Relaxed structures: amorphous SiO2/HfO2 with an oxide layer of 75% Zr and 25% Cs

Each slab has the added oxide between SiO2 below and HfO2 above. Learned potentials melted, quenched and relaxed it. DFT then relaxed only its middle, for up to 12 steps.

A slab (Cs2Hf24O109Si24Zr6), relaxed in r2SCAN:
165
Lattice="10.5 0 0 0 10.5 0 0 0 29" pbc="T T F"
O 4.976 3.59 5.181
O 7.311 4.863 5.233
O 5.118 6.359 5.242
O 6.064 8.851 5.294
O 5.819 0.955 5.383
O 8.28 0.032 5.514
O 8.697 2.614 5.488
O 0.345 1.408 5.56
O 3.318 1.573 5.66
Si 5.746 4.946 5.698
Si 4.845 2.131 5.934
O 3.46 8.271 5.897
Si 6.719 10.214 5.918
Si 8.514 4.124 6.045
O 9.864 5.05 5.991
Si 5.002 7.804 5.971
Si 9.296 1.217 6.064
Si 1.825 1.175 6.238
O 1.703 10.051 6.243
O 1.164 7.209 6.449
Si 2.095 8.552 6.723
Si 0.31 5.913 7.023
O 5.679 4.941 7.331
O 5.481 2.404 7.444
O 1.847 2.175 7.526
O 7.958 3.794 7.542
O 5.318 7.782 7.571
O 6.62 9.999 7.556
O 9.252 0.925 7.693
O 1.253 4.799 7.755
Si 6.4 3.652 8.015
O 9.771 6.56 8.048
O 2.117 8.838 8.322
Si 1.799 3.466 8.504
Si 5.643 9.071 8.505
O 8.858 8.914 8.722
O 4.357 10.012 8.823
Si 9.976 1.615 9.084
O 3.172 3.836 9.261
Si 9.663 7.571 9.337
O 0.657 2.745 9.437
Si 3.13 9.211 9.489
O 6.401 3.197 9.594
O 8.845 2.499 9.775
O 6.448 8.579 9.756
O 10.369 0.306 9.938
O 3.756 7.841 10.028
Si 7.77 9.444 10.09
O 7.317 0.528 10.203
O 0.432 8.275 10.293
Si 7.415 2.175 10.368
O 9.299 6.572 10.546
O 2.347 10.096 10.57
Si 3.102 4.408 10.793
Si 0.767 9.825 10.857
O 1.554 4.952 10.961
O 4.197 5.543 11.136
Si 3.87 7.122 11.474
O 7.859 8.857 11.641
O 7.448 2.661 11.931
O 3.075 3.2 11.854
Zr 0.382 6.438 11.861
O 2.446 7.254 12.209
O 5.177 7.814 12.193
O 9.655 4.435 12.318
O 0.489 10.04 12.388
Zr 1.146 3.373 12.591
O 9.973 2.039 12.666
Si 6.717 8.188 12.678
Si 8.771 3.155 12.784
O 10.256 7.539 13.342
O 7.242 6.814 13.387
O 1.21 5.135 13.671
O 6.518 9.315 13.846
O 1.723 2.052 13.931
Zr 0.321 0.641 14.099
Cs 4.875 2.596 14.16
O 8.281 3.161 14.347
O 8.831 0.443 14.75
Si 0.017 8.098 14.823
Cs 3.654 8.242 14.971
O 0.881 9.424 14.989
Si 0.621 5.43 15.175
O 9.509 5.378 15.219
Zr 7.754 6.298 15.228
O 9.018 8.167 15.488
Hf 7.508 9.658 15.531
O 0.96 7.003 15.617
Zr 8.644 2.168 16.043
O 6.769 0.986 16.098
O 0.068 1.348 16.174
O 1.306 4.417 16.169
O 6.751 4.902 16.234
O 6.603 7.772 16.193
O 7.426 2.637 17.809
O 9.862 3.044 17.786
O 2.158 9.622 17.796
O 7.451 9.719 17.772
O 4.873 2.656 17.878
O 4.912 9.712 17.883
Zr 0.944 0.84 18.026
O 2.021 2.613 17.987
Hf 6.081 4.329 18.039
O 5.126 6.211 18.02
O 10.178 6.214 17.973
O 2.242 6.252 17.951
O 10.154 9.555 17.95
Hf 1.027 4.435 18.14
Hf 6.195 0.946 18.177
Hf 6.093 8.052 18.151
Hf 1.025 7.897 18.274
O 7.66 4.652 19.278
O 7.714 7.755 19.308
Hf 3.49 2.644 19.439
Hf 8.793 2.754 19.425
Hf 3.517 9.704 19.434
Hf 8.82 9.674 19.381
Hf 3.61 6.168 19.452
Hf 8.976 6.164 19.521
O 7.661 0.93 19.612
O 2.4 0.866 19.666
O 10.169 1.018 19.723
O 2.453 4.436 19.658
O 2.412 7.964 19.748
O 4.938 0.937 19.872
O 4.951 4.397 19.873
O 10.186 4.409 19.939
O 10.215 7.944 19.933
O 4.944 7.99 19.9
O 3.801 2.694 21.567
O 9.053 2.69 21.566
O 3.804 6.187 21.562
O 9.051 6.192 21.562
O 3.801 9.704 21.559
O 9.05 9.702 21.558
O 1.077 2.692 21.765
O 6.327 2.689 21.756
O 1.074 6.189 21.759
O 6.325 6.185 21.762
O 1.075 9.694 21.755
O 6.324 9.689 21.759
Hf 5.208 0.94 22.048
Hf 5.214 7.938 22.049
Hf 10.462 7.942 22.046
Hf 10.458 0.942 22.05
Hf 5.209 4.436 22.053
Hf 10.46 4.439 22.053
Hf 7.792 2.687 23.148
Hf 2.546 6.189 23.144
Hf 7.797 6.186 23.147
Hf 2.546 9.694 23.143
Hf 7.797 9.691 23.144
Hf 2.545 2.691 23.153
O 3.835 0.942 23.521
O 9.084 0.939 23.523
O 3.837 4.441 23.525
O 9.084 4.441 23.521
O 3.838 7.943 23.514
O 9.089 7.943 23.515
O 1.393 0.939 23.577
O 6.641 0.94 23.573
O 1.396 4.443 23.579
O 6.644 4.435 23.578
O 1.399 7.942 23.567
O 6.65 7.937 23.574

A slab (Cs2Hf24O109Si24Zr6), relaxed in r2SCAN:
165
Lattice="10.5 0 0 0 10.5 0 0 0 31" pbc="T T F"
O 4.485 0.013 5.443
O 4.401 7.62 5.506
O 4.502 2.638 5.99
Si 3.951 9.093 6.042
O 2.312 8.982 6.083
O 3.802 5.15 6.185
Si 5.057 1.201 6.44
O 6.688 1.162 6.605
O 2.048 3.235 6.817
Si 3.596 3.694 6.834
Si 4.222 6.594 6.786
O 0.42 6.954 7.22
Si 1.615 8.083 7.292
O 10.227 4.294 7.443
O 8.996 0.065 7.492
O 5.656 6.439 7.529
O 4.698 9.013 7.506
O 8.428 6.353 7.718
O 2.917 7.122 7.701
Si 7.608 0.792 7.921
Si 0.862 3.185 7.918
O 4.47 0.941 7.957
Si 9.959 5.845 7.959
O 0.477 1.61 8.101
O 0.916 9.347 8.093
Si 10.395 0.1 8.354
O 4.059 3.789 8.381
Si 6.963 6.134 8.421
O 6.933 4.547 8.711
Si 5.059 10.08 8.653
O 8.03 2.126 8.793
O 6.671 10.283 8.82
O 1.39 3.783 9.344
Si 7.223 3.202 9.646
O 9.918 6.044 9.638
O 6.709 7.128 9.757
O 10.07 0.024 9.901
O 5.792 2.473 9.905
Si 4.469 3.377 9.895
O 4.694 9.341 10.007
Si 5.486 8.012 10.561
O 3.238 2.706 10.722
Si 1.922 3.683 10.833
O 4.921 4.659 10.795
O 4.207 7.09 10.822
O 8.056 3.268 11.052
O 2.416 5.172 11.27
Si 10.105 10.113 11.441
Si 3.918 5.695 11.548
Zr 9.214 6.685 11.465
O 9.463 8.613 11.534
O 0.816 3.172 11.844
O 6.238 8.57 11.842
O 1.124 9.912 11.995
O 9.288 0.871 12.097
Si 8.443 2.256 12.325
O 10.227 5.486 12.585
O 7.071 1.809 13.042
Si 0.196 3.988 13.145
O 4.172 5.867 13.101
O 7.837 7.058 13.183
Si 6.827 8.35 13.328
O 9.262 3.195 13.352
Si 1.624 9.841 13.551
O 7.408 9.802 13.796
O 2.025 0.88 13.879
O 2.878 8.927 14.038
Si 6.8 0.751 14.262
O 0.273 9.292 14.318
O 5.171 0.79 14.428
O 1.123 3.865 14.395
O 5.688 8.046 14.414
Zr 3.551 1.964 14.618
Si 4.543 5.363 14.598
O 6.132 5.301 14.748
O 3.992 3.865 14.788
O 9.657 6.877 15.216
Zr 7.872 5.914 15.417
Si 10.208 8.35 15.539
Zr 4.095 8.413 15.53
O 7.573 1.229 15.611
O 3.868 6.432 15.656
Cs 0.118 1.529 15.813
O 8.249 4.146 16.221
O 8.999 9.202 16.228
O 3.22 1.513 16.426
O 0.939 8.204 16.567
O 5.696 9.62 16.738
Cs 1.436 5.06 16.895
O 7.061 7.053 16.931
Zr 7.779 2.475 17.234
O 3.167 9.335 17.241
Hf 7.489 9.166 17.456
Zr 4.369 0.455 17.719
O 5.845 1.943 17.706
Hf 1.383 8.896 18.362
O 9.485 2.511 18.483
O 7.844 0.351 18.698
O 8.802 5.98 18.707
O 7.226 3.789 18.766
Hf 6.634 6.221 18.827
O 1.209 0.495 18.971
O 9.922 9.233 18.975
O 5.024 4.912 19.074
O 0.699 7.031 19.097
O 3.676 1.912 19.161
O 7.456 8.229 19.297
Hf 5.402 2.986 19.471
O 5.045 9.966 19.531
Hf 9.714 0.739 19.679
O 2.702 8.205 19.752
Hf 8.848 4.259 19.879
O 5.167 7.185 20.002
Hf 9.328 7.517 20.014
Hf 2.212 1.547 20.51
O 7.293 5.538 20.652
Hf 6.789 10.221 20.663
O 6.108 1.54 20.843
Hf 1.685 6.772 20.842
O 8.952 2.533 20.988
O 10.131 5.607 20.986
Hf 4.163 8.815 20.965
O 1.15 3.21 21.11
O 3.071 5.261 21.106
O 8.722 10.145 21.18
Hf 5.095 5.625 21.254
O 5.54 3.746 21.391
O 0.392 8.137 21.502
O 0.529 0.755 21.55
O 3.055 10.441 21.681
O 3.411 2.38 21.921
O 6.014 8.779 21.905
O 8.585 7.591 22.08
O 3.09 7.662 22.331
Hf 10.19 2.458 22.556
Hf 2.477 4.088 22.713
Hf 5.25 2.264 22.815
Hf 9.77 9.422 22.893
Hf 9.831 6.072 23.007
O 5.742 6.271 23.022
O 5.934 0.398 23.107
O 1.389 5.768 23.252
Hf 2.292 0.677 23.487
O 9.482 4.102 23.534
O 9.441 0.934 23.63
Hf 7.155 7.72 23.569
O 1.54 2.605 23.66
O 6.962 2.808 23.825
O 4.174 4.229 23.761
O 1.007 9.732 23.791
O 10.42 7.643 24.039
Hf 2.012 7.801 24.042
O 8.097 9.399 24.186
O 4.008 1.419 24.311
O 8.218 6.142 24.275
Hf 7.73 1.058 24.745
O 3.128 9.533 24.743
Hf 5.048 9.985 24.724
Hf 4.816 5.942 24.784
O 5.614 8.013 24.895
Hf 7.854 4.185 24.96
O 3.062 6.673 25.287
O 6.2 4.943 25.759
O 6.288 0.366 25.915
O 8.453 2.529 25.864

A slab (Cs2Hf24O109Si24Zr6), relaxed in r2SCAN:
165
Lattice="10.5 0 0 0 10.5 0 0 0 30" pbc="T T F"
O 0.985 2.749 5.459
O 1.237 5.369 5.585
O 4.037 5.784 5.656
O 2.121 0.061 5.833
O 10.129 0.573 5.833
O 2.299 7.861 5.81
O 9.185 4.072 6.041
O 6.572 4.59 6.144
Si 2.515 6.272 6.133
O 8.583 8.67 6.138
Si 1.067 1.28 6.168
O 7.373 2.01 6.221
Si 0.334 4.105 6.156
O 6.233 7.219 6.204
Si 5.492 5.781 6.47
Si 7.741 3.559 6.672
Si 1.964 9.177 6.708
Si 9.562 9.841 6.746
O 6.373 9.893 6.678
Si 7.108 8.425 6.837
Si 7.122 0.737 7.236
O 0.416 9.106 7.258
O 1.441 1.63 7.737
O 8.574 0.166 7.763
O 0.587 4.054 7.756
O 2.531 6.176 7.751
O 5.068 5.57 8.031
O 2.905 9.26 8.034
O 7.752 3.458 8.328
O 3.155 3.699 8.301
O 7.347 8.009 8.396
O 6.284 1.317 8.492
Si 1.657 3.068 8.473
Si 3.575 5.255 8.585
Si 6.939 2.533 9.416
Si 2.452 9.716 9.514
Si 8.051 7.575 9.765
O 3.068 0.644 9.919
O 0.852 9.809 9.864
O 1.52 2.777 10.043
O 8.85 6.16 10.088
O 3.392 5.554 10.151
O 5.725 3.163 10.283
O 9.071 8.705 10.289
O 3.109 8.54 10.406
O 8.102 2.161 10.529
O 6.849 7.136 10.846
Si 2.394 1.722 10.942
Si 10.399 9.261 11.077
Si 7.92 5.998 11.466
O 3.648 2.415 11.661
O 7.647 4.424 11.727
Si 8.607 3.095 11.767
Si 5.065 3.153 11.797
O 10.125 3.662 11.757
Si 3.318 5.449 11.762
O 0.942 8.25 11.893
Si 2.583 8.312 11.907
O 1.422 1.096 12.031
O 9.732 10.211 12.201
O 2.001 4.669 12.261
O 4.674 4.688 12.255
O 3.252 6.932 12.417
O 3.167 9.635 12.696
O 8.362 6.686 12.845
Cs 6.594 9.462 12.818
O 5.952 2.422 12.916
Si 0.671 4.095 12.959
O 8.607 2.221 13.177
Zr 0.03 1.054 13.497
O 0.904 2.82 13.925
O 0.012 5.183 13.942
Si 2.917 9.93 14.282
O 7.256 4.556 14.528
O 1.302 10.139 14.535
Hf 7.072 2.536 14.629
Zr 8.876 5.984 14.652
O 3.353 8.491 14.835
O 3.755 0.58 15.063
O 9.62 0.594 15.405
O 9.778 7.63 15.48
O 6.755 0.764 15.744
O 5.329 3.034 15.779
Hf 5.84 5.179 15.884
O 7.111 6.798 15.913
O 4.111 6.067 16.053
Hf 0.004 9.384 16.065
O 8.223 2.809 16.357
Zr 4.962 1.121 16.614
Zr 3.621 7.906 16.649
Cs 1.643 3.695 16.664
O 9.145 5.358 16.714
O 8.589 9.296 16.96
O 1.826 8.836 17.069
Zr 8.411 0.886 17.226
O 4.911 9.417 17.275
Zr 8.499 7.288 17.385
O 6.353 4.684 17.701
O 0.295 0.09 17.918
Hf 8.438 3.979 18.059
O 3.929 1.847 18.329
O 6.554 1.817 18.295
O 0.033 7.899 18.287
O 9.598 2.345 18.479
Si 1.152 9.326 18.609
O 3.797 7.344 18.667
O 6.863 7.417 18.723
O 3.361 4.519 19.044
Hf 5.178 3.599 19.093
Hf 5.314 8.611 19.149
O 9.009 5.874 19.171
O 8.289 0.083 19.254
O 2.618 9.83 19.269
O 7.354 3.999 19.805
Hf 10.19 0.969 20.03
Hf 3.395 0.949 20.117
O 0.306 9.415 20.118
Hf 6.927 1.149 20.238
Hf 3.515 6.094 20.243
Hf 10.277 7.318 20.2
O 5.313 10.304 20.153
Hf 7.093 6.002 20.312
O 1.577 1.749 20.538
O 5.273 5.052 20.485
O 5.08 2.271 20.707
O 1.685 6.993 20.707
O 5.159 7.455 20.806
O 8.673 1.965 20.89
O 8.446 7.549 20.902
O 3.366 0.871 22.426
O 6.875 0.874 22.424
O 10.376 0.874 22.42
O 3.364 6.123 22.428
O 6.873 6.128 22.424
O 10.371 6.127 22.43
O 3.369 3.395 22.626
O 6.872 3.399 22.616
O 10.37 3.401 22.618
O 3.379 8.648 22.623
O 10.381 8.649 22.623
O 6.878 8.651 22.615
Hf 1.618 2.281 22.909
Hf 5.122 2.283 22.912
Hf 8.623 2.283 22.905
Hf 1.628 7.531 22.916
Hf 5.128 7.534 22.91
Hf 8.628 7.534 22.91
Hf 3.37 4.866 24.011
Hf 6.873 4.868 24.005
Hf 10.37 4.867 24.011
Hf 3.379 10.117 24.012
Hf 6.881 10.116 24.006
Hf 10.381 10.119 24.007
O 1.622 0.905 24.381
O 5.125 0.907 24.38
O 8.632 0.907 24.375
O 1.616 3.714 24.438
O 5.124 3.718 24.436
O 8.62 3.717 24.434
O 1.622 6.156 24.388
O 5.12 6.158 24.378
O 8.619 6.159 24.383
O 1.633 8.964 24.444
O 5.134 8.966 24.438
O 8.627 8.967 24.436

A slab (Cs2Hf24O109Si24Zr6), relaxed in r2SCAN:
165
Lattice="10.5 0 0 0 10.5 0 0 0 30" pbc="T T F"
O 5.09 1.649 5.503
O 2.459 2.173 5.519
O 3.092 10.142 5.486
O 7.808 2.2 5.768
O 2.63 7.328 5.793
Si 3.602 1.123 5.989
O 6.095 4.151 6.03
O 10.441 2.784 6.083
O 9.418 0.23 6.247
Si 6.279 2.517 6.22
O 2.141 4.635 6.177
O 0.182 6.115 6.239
Si 3.26 8.761 6.336
Si 1.507 3.139 6.416
Si 9.194 1.832 6.545
Si 1.749 6.162 6.569
O 4.846 8.746 6.56
O 8.343 5.433 6.676
O 9.32 8.074 6.803
Si 6.777 5.261 7.02
O 6.265 6.781 6.976
O 7.219 9.412 7.098
Si 9.443 6.507 7.175
Si 8.832 9.543 7.199
Si 6.088 8.315 7.466
O 3.617 1.126 7.62
O 6.202 2.205 7.819
O 2.619 8.9 7.814
O 1.699 2.822 8.011
O 8.988 1.961 8.17
O 1.749 6.509 8.176
O 6.53 4.688 8.52
Si 3.077 2.262 8.647
O 4.138 3.494 8.747
O 9.324 9.931 8.698
O 9.465 6.393 8.806
Si 5.746 3.326 8.897
Si 2.61 7.685 8.888
O 5.972 8.357 9.099
O 3.969 6.852 9.202
Si 9.304 0.892 9.285
O 0.307 1.246 9.61
O 2.801 1.661 10.147
O 6.328 2.84 10.335
Si 5.06 7.557 10.277
O 2.168 8.317 10.309
Si 9.845 6.549 10.382
O 8.207 0.915 10.453
O 8.995 3.38 10.617
O 0.347 5.275 10.725
Si 1.326 1.41 10.783
O 10.313 8.051 10.869
Si 7.751 2.392 10.973
O 5.531 6.126 11.045
O 8.604 6.358 11.433
O 4.786 8.637 11.377
Si 1.144 8.823 11.436
Si 10.296 3.915 11.456
O 1.238 10.474 11.542
O 0.893 2.718 11.665
O 7.591 2.155 12.539
Si 5.456 5.426 12.494
Cs 7.339 9.31 12.611
O 4.941 3.89 12.787
O 9.674 4.388 12.883
O 7.053 5.098 12.912
Si 8.586 5.599 12.883
O 1.31 8.51 13.009
Cs 3.8 0.374 13.147
O 4.84 6.372 13.624
Zr 6.419 2.974 13.867
O 8.989 6.568 14.127
Si 1.444 8.777 14.653
O 6.179 1.21 14.829
O 2.852 8.139 15.032
O 1.45 10.345 15.12
O 7.452 3.898 15.153
O 0.148 8.085 15.349
Hf 4.448 7.045 15.428
Si 9.962 6.605 15.455
O 0.558 5.464 15.571
O 5.684 8.607 15.781
O 2.611 2.763 15.897
O 6.19 6.076 16.335
Hf 1.613 1.173 16.673
Zr 1.868 4.416 16.692
O 3.435 5.79 16.693
O 8.975 6.611 16.74
Zr 6.693 0.861 16.76
O 0.243 2.585 16.926
O 5.342 2.707 16.936
Zr 6.753 4.181 16.979
Zr 7.071 7.824 16.978
O 7.952 9.767 17.026
O 7.924 2.361 17.192
O 0.629 0.204 18.188
O 2.893 1.271 18.31
O 0.349 4.661 18.351
Hf 9.51 2.833 18.491
O 5.705 7.667 18.518
O 2.917 4.23 18.622
O 8.16 4.545 18.57
O 0.226 7.895 18.599
O 5.814 0.792 18.654
O 5.477 4.523 18.651
O 2.935 7.733 18.696
Hf 4.372 2.601 18.807
O 8.224 7.856 18.8
Hf 4.114 6.206 18.921
Hf 9.602 6.245 18.889
Zr 9.511 9.606 18.898
O 8.765 1.001 19.103
O 0.445 2.573 19.961
Hf 1.692 0.785 20.058
Hf 1.625 7.947 20.137
Hf 7.085 1.108 20.215
Hf 1.552 4.333 20.175
Hf 6.815 7.727 20.25
Hf 6.773 4.451 20.267
O 5.671 2.678 20.369
O 0.401 6.1 20.427
O 5.56 6.149 20.546
O 0.266 9.691 20.474
O 2.938 2.581 20.613
O 8.168 2.85 20.639
O 2.919 6.035 20.61
O 8.159 6.152 20.612
O 7.749 9.636 20.576
O 2.839 9.697 20.643
O 1.727 0.917 22.298
O 6.977 0.912 22.31
O 1.722 4.412 22.299
O 6.972 4.407 22.312
O 1.725 7.914 22.3
O 6.974 7.903 22.311
O 4.256 0.911 22.494
O 9.505 0.91 22.504
O 4.252 4.416 22.496
O 9.499 4.407 22.512
O 4.254 7.914 22.496
O 9.502 7.909 22.507
Hf 3.139 2.663 22.777
Hf 8.388 2.657 22.799
Hf 3.138 6.164 22.78
Hf 8.388 6.158 22.798
Hf 3.139 9.664 22.78
Hf 8.391 9.659 22.794
Hf 0.48 0.91 23.889
Hf 5.722 0.91 23.891
Hf 0.48 4.408 23.891
Hf 5.721 4.411 23.892
Hf 0.478 7.91 23.89
Hf 5.721 7.91 23.892
O 1.775 2.663 24.256
O 4.576 2.662 24.307
O 7.018 2.657 24.271
O 9.833 2.657 24.324
O 1.774 6.161 24.257
O 4.575 6.164 24.312
O 7.019 6.155 24.271
O 9.834 6.161 24.32
O 1.773 9.665 24.255
O 4.575 9.662 24.314
O 7.017 9.659 24.261
O 9.832 9.661 24.32

A slab (Cs2Hf24O109Si24Zr6), relaxed in r2SCAN:
165
Lattice="10.5 0 0 0 10.5 0 0 0 30" pbc="T T F"
O 4.387 8.602 5.479
O 2.157 7.042 5.619
O 7.006 9.18 5.644
O 1.742 9.541 5.697
O 4.971 0.527 5.889
O 9.665 8.575 5.906
Si 2.89 8.423 6.054
Si 5.517 9.542 6.195
O 5.868 2.868 6.333
O 10.315 5.756 6.298
O 10.125 0.453 6.426
O 2.182 4.626 6.358
O 7.888 6.806 6.402
O 8.047 4.34 6.503
Si 8.16 8.385 6.477
Si 0.329 9.527 6.516
O 3.144 2.26 6.641
Si 1.388 6 6.596
Si 4.702 1.822 6.8
O 0.4 2.81 6.817
Si 8.85 5.644 6.967
Si 1.938 3.24 7.121
Si 7.188 3.207 7.225
Si 9.874 1.693 7.398
O 8.286 2.009 7.381
O 3.113 8.473 7.671
O 5.635 9.435 7.809
O 1.496 6.551 8.127
O 8.072 8.752 8.072
O 0.643 9.047 8.054
O 4.987 1.571 8.393
O 8.966 5.626 8.591
Si 1.843 8.073 8.595
O 1.97 3.516 8.706
O 6.578 3.609 8.695
Cs 4.82 6.02 8.675
O 10.328 1.296 8.883
Si 6.776 9.222 8.936
O 7.145 0.142 9.563
Si 5.595 2.526 9.561
O 6.368 8.087 10.016
Si 2.592 2.961 10.11
O 4.202 3.253 10.083
Si 9.463 6.141 10.082
O 2.096 8.174 10.135
O 2.008 1.46 10.319
O 0.356 5.335 10.278
O 9.763 7.708 10.335
Si 0.388 1.113 10.383
O 0.197 10.096 10.815
O 6.253 1.898 10.852
Si 7.105 0.361 11.231
O 10.075 2.124 11.344
O 8.479 5.703 11.304
O 4.281 7.801 11.295
O 2.079 3.754 11.414
Si 9.665 8.981 11.397
O 8.161 9.476 11.402
Si 5.776 8.382 11.547
Si 1.202 5.084 11.622
Si 2.719 7.748 11.573
O 5.757 10.007 11.757
O 2.3 6.223 11.877
O 7.889 1.117 12.462
Si 9.105 2.141 12.69
O 8.387 3.6 12.764
O 0.118 5.001 12.823
Si 8.929 5.111 12.766
O 6.295 7.591 12.825
O 2.252 8.675 12.758
O 10.183 8.666 12.891
Cs 4.708 1.919 13.377
Si 1.017 8.673 13.862
O 10.015 1.837 13.963
O 8.678 5.888 14.137
O 0.912 7.279 14.678
Zr 5.833 8.22 14.717
O 1.369 9.977 14.746
O 4.274 9.398 14.787
O 7.062 2.245 15.2
O 7.237 9.454 15.22
O 1.351 4.006 15.278
Zr 10.495 5.578 15.291
O 5.065 4.084 15.686
Zr 0.022 2.367 15.835
O 9.18 3.894 15.83
Zr 2.949 10.209 16.059
Zr 7.166 0.608 16.239
Hf 7.062 3.967 16.228
O 5.606 6.986 16.196
Hf 3.214 3.923 16.305
O 2.178 1.755 16.429
O 9.159 1.051 16.714
O 5.121 0.754 16.77
O 2.819 5.71 16.803
O 2.231 8.831 17.096
O 10.462 5.981 17.2
O 7.459 5.534 17.584
O 0.198 2.725 17.984
O 6.844 2.969 17.963
Hf 1.964 7.032 18.054
O 3.656 3.168 18.174
Zr 5.752 6.871 18.188
O 7.404 8.076 18.32
O 7.245 0.467 18.387
O 3.955 7.763 18.461
O 0.13 7.943 18.502
Hf 1.925 1.86 18.61
Hf 8.986 6.673 18.562
Hf 5.322 1.442 18.694
O 3.399 0.4 18.783
Hf 9.22 1.428 18.767
O 0.59 0.423 19.006
O 5.427 5.253 19.418
O 2.405 5.696 19.529
Hf 7.213 4.083 19.817
O 8.657 5.397 19.949
Hf 3.894 9.181 19.894
Hf 7.259 9.401 19.916
Hf 3.647 4.303 19.969
Hf 0.124 9.227 19.981
O 5.502 0 20.078
O 8.611 2.662 20.187
O 8.97 10.475 20.154
O 2.231 2.766 20.331
O 5.447 2.802 20.307
O 5.618 8.008 20.32
O 2.026 8.427 20.282
O 8.938 7.998 20.36
O 0.237 3.969 22.011
O 3.737 3.97 22.013
O 7.239 3.966 22.012
O 0.245 9.22 22.007
O 3.744 9.215 22.008
O 7.238 9.218 22.01
O 0.238 1.444 22.205
O 3.74 1.442 22.199
O 7.236 1.441 22.203
O 0.234 6.692 22.206
O 3.738 6.69 22.209
O 7.242 6.688 22.2
Hf 1.989 2.559 22.491
Hf 5.487 2.561 22.494
Hf 8.986 2.559 22.494
Hf 1.987 7.806 22.491
Hf 5.491 7.807 22.492
Hf 8.987 7.809 22.491
Hf 0.233 5.221 23.597
Hf 3.735 5.22 23.599
Hf 7.238 5.222 23.596
Hf 0.239 10.471 23.592
Hf 3.74 10.471 23.59
Hf 7.237 10.473 23.594
O 1.992 1.117 24.015
O 5.486 1.122 24.021
O 8.986 1.121 24.021
O 1.985 3.925 23.967
O 5.485 3.928 23.968
O 8.986 3.929 23.967
O 1.982 6.367 24.021
O 5.491 6.37 24.019
O 8.984 6.373 24.026
O 1.992 9.175 23.962
O 5.492 9.178 23.965
O 8.992 9.181 23.959
